Relaxed structures: Pm-3m TbMg(100) on F-43m ZnS(100)

2 cells of TbMg(100) on 2 of ZnS(100), with [01-1] along [001]; the film is strained by +0.2% and +0.2% in the plane and −0.2% along its normal. The learned potential PET-MAD placed the film on the substrate, for up to three pairs of terminations. DFT then relaxed up to 6 Å on each side of the interface, with the rest of the substrate held and the rest of the film rigid, and the same atoms of each slab alone.

The interface (8 Mg, 14 S, 8 Tb and 14 Zn atoms), relaxed in r2SCAN+rVV10:
44
Lattice="3.7975 3.7975 0 -3.7975 3.7975 0 0 0 46.08" pbc="T T F"
S -0.004 1.899 6.631
Zn -0.004 0.452 8.24
Zn -0.002 3.349 8.239
S -1.901 3.801 9.502
S 1.893 3.801 9.504
Zn -1.876 5.699 10.856
Zn 1.87 5.699 10.858
S -0.003 1.899 12.184
S -0.003 5.697 12.213
Zn 0 0 13.539
Zn 0 3.797 13.539
S -1.899 3.798 14.882
S 1.899 3.797 14.882
Zn -1.899 1.899 16.224
Zn 1.899 1.899 16.224
S 0 1.899 17.567
S 0 5.696 17.567
Zn 0 0 18.91
Zn 0 3.797 18.91
S -1.883 3.797 20.233
S 1.884 3.797 20.273
Zn -1.89 1.939 21.605
Zn -1.89 5.656 21.606
S -0.002 1.713 22.958
S -0.002 5.882 22.958
Zn 0.536 3.798 23.73
Zn 2.854 3.797 24.605
S -1.17 3.798 25.553
Tb 0.851 1.968 26.032
Tb 0.852 5.628 26.032
Mg 2.836 3.798 27.981
Mg -1.038 3.798 28.097
Tb 0.906 1.916 29.92
Tb 0.906 5.679 29.92
Mg -0.985 3.798 31.803
Mg 2.812 3.798 31.803
Tb 0.914 1.899 33.693
Tb 0.914 5.696 33.693
Mg -0.984 3.797 35.569
Mg 2.814 3.797 35.569
Tb 0.911 1.899 37.48
Tb 0.911 5.696 37.48
Mg -0.985 3.797 39.427
Mg 2.812 3.797 39.427

The strained slab of Pm-3m TbMg(100) alone (8 Mg and 8 Tb atoms), relaxed in r2SCAN+rVV10:
16
Lattice="3.7975 3.7975 0 -3.7975 3.7975 0 0 0 26.88" pbc="T T F"
Tb 0.913 1.903 6.87
Tb 0.913 5.701 6.87
Mg -0.985 3.802 8.68
Mg 2.812 3.802 8.68
Tb 0.914 1.903 10.539
Tb 0.914 5.7 10.539
Mg -0.984 3.801 12.441
Mg 2.813 3.801 12.441
Tb 0.915 1.902 14.332
Tb 0.915 5.7 14.332
Mg -0.983 3.801 16.207
Mg 2.815 3.8 16.207
Tb 0.912 1.902 18.118
Tb 0.912 5.699 18.118
Mg -0.985 3.8 20.065
Mg 2.813 3.8 20.065

The interface (8 Mg, 14 S, 8 Tb and 14 Zn atoms), relaxed in r2SCAN+rVV10:
44
Lattice="3.7975 3.7975 0 -3.7975 3.7975 0 0 0 46.08" pbc="T T F"
Zn 1.893 1.901 7.108
S -0.215 1.901 7.309
S 0.205 5.699 7.305
Zn -0.002 0.001 8.695
Zn -0.002 3.801 8.695
S -1.901 3.815 10.047
S 1.896 3.783 10.046
Zn -1.898 1.899 11.386
Zn 1.899 1.901 11.407
S 0 1.899 12.729
S 0 5.696 12.729
Zn 0 0 14.072
Zn 0 3.797 14.072
S -1.899 3.798 15.414
S 1.899 3.797 15.414
Zn -1.899 1.899 16.757
Zn 1.899 1.899 16.757
S 0 1.899 18.1
S 0 5.696 18.1
Zn -3.796 3.797 19.446
Zn 0.002 3.797 19.433
S -1.887 3.797 20.781
S 1.891 3.797 20.781
Zn -1.896 1.898 22.117
Zn -1.896 5.695 22.117
S 0.003 1.75 23.49
S 0.003 5.841 23.49
Zn 0.001 3.795 24.638
Tb -1.895 1.896 25.651
Tb -1.895 5.694 25.651
Mg 0.003 3.795 27.531
Mg -3.793 3.795 27.624
Tb -1.894 1.896 29.46
Tb -1.894 5.694 29.46
Mg -3.793 3.795 31.347
Mg 0.005 3.795 31.347
Tb -1.894 1.896 33.237
Tb -1.894 5.694 33.237
Mg -3.791 3.794 35.113
Mg 0.006 3.794 35.113
Tb -1.896 1.896 37.024
Tb -1.896 5.693 37.024
Mg -3.793 3.794 38.971
Mg 0.004 3.794 38.971

The interface (8 Mg, 14 S, 8 Tb and 14 Zn atoms), relaxed in r2SCAN+rVV10:
44
Lattice="3.7975 3.7975 0 -3.7975 3.7975 0 0 0 46.08" pbc="T T F"
S -0.004 1.899 6.862
Zn -0.004 0.452 8.471
Zn -0.002 3.349 8.47
S -1.901 3.801 9.733
S 1.893 3.801 9.735
Zn -1.876 5.699 11.087
Zn 1.87 5.699 11.089
S -0.003 1.899 12.415
S -0.003 5.697 12.444
Zn 0 0 13.77
Zn 0 3.797 13.77
S -1.899 3.798 15.112
S 1.899 3.797 15.112
Zn -1.899 1.899 16.455
Zn 1.899 1.899 16.455
S 0 1.899 17.798
S 0 5.696 17.798
Zn 0 0 19.14
Zn 0 3.797 19.14
S -1.899 3.796 20.469
S 1.899 3.797 20.493
Zn -1.898 1.919 21.82
Zn -1.899 5.673 21.818
S 0.001 1.897 23.171
S 0 5.694 23.171
Zn 0.211 3.795 24.582
Zn 3.589 3.795 24.581
S -1.898 3.79 25.674
Mg 1.9 2.317 26.173
Mg 1.901 5.263 26.177
Tb -3.629 3.79 27.973
Tb -0.166 3.791 27.972
Mg 1.9 1.991 29.83
Mg 1.901 5.589 29.83
Tb 0.002 3.79 31.716
Tb 0.002 7.587 31.716
Mg -1.897 5.688 33.607
Mg 1.9 5.688 33.607
Tb -0.002 3.792 35.503
Tb -0.002 7.59 35.503
Mg -1.898 5.691 37.4
Mg 1.9 5.691 37.4
Tb -0.001 3.791 39.232
Tb -0.001 7.589 39.232

The strained slab of Pm-3m TbMg(100) alone (8 Mg and 8 Tb atoms), relaxed in r2SCAN+rVV10:
16
Lattice="3.7975 3.7975 0 -3.7975 3.7975 0 0 0 26.88" pbc="T T F"
Mg -1.879 5.678 6.805
Mg 1.887 5.691 6.806
Tb 0.003 3.785 8.779
Tb 0.004 7.588 8.777
Mg -1.893 5.684 10.683
Mg 1.901 5.687 10.682
Tb 0.003 3.786 12.554
Tb 0.003 7.584 12.554
Mg -1.896 5.685 14.444
Mg 1.901 5.685 14.444
Tb -0.001 3.789 16.34
Tb -0.001 7.587 16.34
Mg -1.897 5.688 18.238
Mg 1.901 5.688 18.238
Tb 0 3.788 20.07
Tb 0 7.586 20.07
